Relaxed point defects in TiGePt (F-43m)

Each is one defect in a periodic cell, named by the atoms that it adds and removes. Nearby atoms may have rearranged, and its site needn't be the most stable one. Unless it was free, the lattice is the bulk crystal's, which may come from another functional.

One interstitial H atom (Ge16HPt16Ti16, charge +1), relaxed in r2SCAN+rVV10:
49
Lattice="-5.9304 5.9304 -5.9304 5.9304 5.9304 -5.9304 -5.9304 -5.9304 -5.9304" pbc="T T T"
Pt -7.387 4.435 -16.294
Ge -5.914 5.925 -14.81
Ge -2.872 8.91 -14.731
Pt -4.435 4.436 -13.34
Ti -2.971 2.943 -11.852
Ti -8.836 2.967 -11.897
Ge -8.878 -0.006 -11.843
Ge -5.905 2.947 -11.848
Ti -5.914 5.911 -11.848
Ge -2.953 5.91 -11.846
Ti -2.948 8.875 -11.827
Pt -4.433 1.463 -10.365
Pt -7.387 4.426 -10.366
Pt -1.48 4.424 -10.366
Pt -4.432 7.39 -10.366
Ti -8.88 -0.019 -8.88
Ge -5.915 -0.021 -8.884
Ti -2.95 -0.019 -8.883
Ti -5.894 2.946 -8.879
Ge -2.961 2.946 -8.876
Ge -5.912 5.91 -8.878
Ti -2.951 5.91 -8.882
Ge 0.015 5.906 -8.881
Ge -2.944 8.875 -8.893
Ti 0.022 8.875 -8.888
Ge 2.976 8.875 -8.883
Ti -0.034 2.966 -8.837
Pt -4.433 -1.507 -7.414
Pt -7.387 1.451 -7.391
Pt -1.473 1.464 -7.395
Pt -4.43 4.436 -7.389
Pt 1.495 4.424 -7.387
Pt -1.462 7.394 -7.405
Ge -5.994 -2.957 -5.994
Ti -5.914 -0.022 -5.918
Ge -2.952 -0.024 -5.914
Ge -5.911 2.946 -5.91
Ti -2.956 2.944 -5.91
Ge 0.009 2.945 -5.902
Ti -5.915 5.913 -5.918
Ti 0.016 5.912 -5.915
Ge 2.981 5.909 -5.91
Pt -4.433 -4.418 -4.436
H -4.427 -2.755 -4.432
Pt -4.433 1.455 -4.435
Pt -1.478 4.435 -4.436
Ti -2.953 -0.022 -2.953
Ti 0.011 2.942 -2.972
Pt -1.48 1.449 -1.48

One interstitial H atom (Ge16HPt16Ti16, charge -1), loosely relaxed in r2SCAN+rVV10:
49
Lattice="-5.9304 5.9304 -5.9304 5.9304 5.9304 -5.9304 -5.9304 -5.9304 -5.9304" pbc="T T T"
Ge -5.912 5.902 -14.811
Pt -4.438 4.423 -13.336
Ti -8.883 2.956 -11.875
Ge -5.927 2.951 -11.86
Ge -2.987 5.948 -11.886
Ge -0.011 8.894 -11.865
Ti -0.023 0.022 -11.839
Ti -2.934 2.941 -11.836
Ti -5.938 5.916 -11.849
Pt -10.311 1.443 -10.417
Pt -4.46 1.484 -10.379
Pt -7.416 4.431 -10.376
Pt -1.518 4.518 -10.415
Pt 1.471 7.407 -10.38
Pt -1.48 10.359 -10.38
H -1.166 1.8 -10.049
Ti -0.16 2.814 -9.047
Ti -8.884 -0.014 -8.904
Ge -5.925 -0.001 -8.908
Ti -2.928 0.031 -8.923
Ti -5.939 2.965 -8.896
Ge -2.994 2.981 -8.879
Ge 2.929 2.955 -8.904
Ti -2.974 5.941 -8.904
Ge 0.001 5.893 -8.896
Ti 2.951 5.912 -8.902
Ti -0.001 8.88 -8.9
Ge 2.963 8.882 -8.893
Pt -4.436 -1.474 -7.439
Pt -7.415 1.485 -7.429
Pt 1.483 4.437 -7.423
Pt -4.466 4.455 -7.405
Pt -1.478 7.409 -7.427
Pt -1.516 1.447 -7.342
Ge -5.911 -2.952 -5.956
Ge 0.002 2.964 -5.965
Ti -5.938 0.01 -5.946
Ge -2.987 -0.027 -5.912
Ti -2.974 2.956 -5.918
Ti 2.952 2.958 -5.948
Ge -2.942 5.91 -5.95
Ti 0 5.915 -5.945
Ge 2.954 5.918 -5.94
Pt 1.472 1.481 -4.452
Pt -1.477 4.434 -4.451
Ge -0.011 -0.006 -2.963
Ti 0 2.961 -2.98
Ge 2.963 2.966 -2.976
Pt -1.48 1.481 -1.501

One interstitial H atom (Ge36HPt36Ti36, atomic moments summing to 0.8 μB), relaxed in r2SCAN+rVV10:
109
Lattice="0 -5.9304 11.8608 11.8608 0 5.9304 -5.9304 11.8608 0" pbc="T T T"
Pt 1.483 1.481 1.482
Pt -1.485 4.441 1.486
Ge -0.003 -0.002 2.966
Ti 2.966 -0.004 2.966
Ti 0.003 2.961 2.963
Ge 2.968 2.962 2.962
Ti -2.969 5.925 2.965
Ge -0.005 5.931 2.961
Ge -2.974 8.897 2.963
Ti 0.002 8.895 2.958
Pt 1.476 -1.482 4.447
Pt -1.477 1.488 4.445
Pt 4.455 1.481 4.44
Pt 1.488 4.453 4.44
Pt -1.485 7.419 4.438
Pt 4.447 7.413 4.446
Pt 1.483 10.376 4.444
Ti 0.002 0.005 5.939
Ge 2.979 -0.015 5.916
Ti 5.934 -0.005 5.928
Ge 8.892 -0.005 5.928
Ti 11.858 -0.001 5.935
Ti -2.959 2.966 5.937
Ge 0.009 2.972 5.925
Ti 2.977 2.96 5.925
Ge 5.933 2.962 5.926
Ti 8.895 2.961 5.931
Ge -2.984 5.945 5.911
Ti -0.001 5.938 5.924
Ge 2.967 5.929 5.929
Ti 5.931 5.926 5.929
Ge 8.879 5.915 5.944
Ti -2.966 8.894 5.927
Ge -0.001 8.894 5.923
Ti 2.966 8.893 5.929
Ge 5.925 8.892 5.931
Pt 4.454 -1.489 7.411
Pt 1.53 1.463 7.393
Pt 7.412 1.479 7.411
Pt 4.45 4.444 7.409
Pt -1.504 4.501 7.391
Pt -4.456 7.418 7.41
Pt 1.482 7.414 7.41
Pt 7.403 7.412 7.418
Pt 4.445 10.377 7.413
H -1.113 1.897 7.788
Ti -0.055 2.91 8.84
Ti -0.002 -2.97 8.899
Ge 2.964 -2.967 8.89
Ge 0.007 -0.005 8.902
Ti 2.975 -0.006 8.893
Ge 5.934 -0.005 8.895
Ti 8.9 0 8.898
Ge -2.974 2.973 8.903
Ge 2.956 2.969 8.9
Ti 5.929 2.958 8.895
Ge 8.891 2.96 8.897
Ti -2.971 5.939 8.893
Ge 0.006 5.923 8.9
Ti 2.964 5.923 8.888
Ge 5.924 5.924 8.896
Ti 0.006 8.891 8.898
Ge 2.963 8.892 8.895
Ti 5.924 8.892 8.9
Pt 1.487 -1.489 10.383
Pt 7.417 -1.482 10.381
Pt -1.504 1.463 10.425
Pt 4.45 1.478 10.375
Pt 1.481 4.449 10.376
Pt 7.409 4.441 10.376
Pt -4.458 4.453 10.381
Pt -1.484 7.414 10.376
Pt 4.443 7.409 10.377
Ge 0.004 2.971 11.85
Ge -0.004 -2.97 11.862
Ti 2.969 -2.97 11.863
Ge 5.932 -2.969 11.858
Ti 8.899 -2.968 11.863
Ge 11.854 -2.965 11.857
Ti -0.003 -0.005 11.869
Ge 2.967 -0.002 11.86
Ti 5.934 -0.001 11.864
Ge 8.898 0.005 11.866
Ti -2.971 2.961 11.87
Ti 2.962 2.955 11.854
Ge 5.926 2.962 11.858
Ge -2.968 5.928 11.858
Ti -0.005 5.924 11.857
Ge 2.96 5.927 11.855
Ti 5.93 5.925 11.857
Pt 7.415 -4.452 13.338
Pt 4.45 -1.485 13.342
Pt 10.381 -1.486 13.348
Pt 1.482 1.48 13.341
Pt 7.407 1.49 13.349
Pt -1.486 4.447 13.342
Pt 4.441 4.449 13.336
Ti 5.937 -2.969 14.82
Ge 8.893 -2.968 14.823
Ti 2.971 -0.001 14.823
Ge 5.931 -0.002 14.825
Ti 8.902 0.004 14.827
Ge 2.961 2.963 14.82
Ti 5.922 2.966 14.824
Ge 0 5.927 14.819
Ti 2.964 5.926 14.825
Ge 5.922 5.931 14.819
Pt 10.375 -4.45 16.308
Pt 7.413 -1.485 16.303
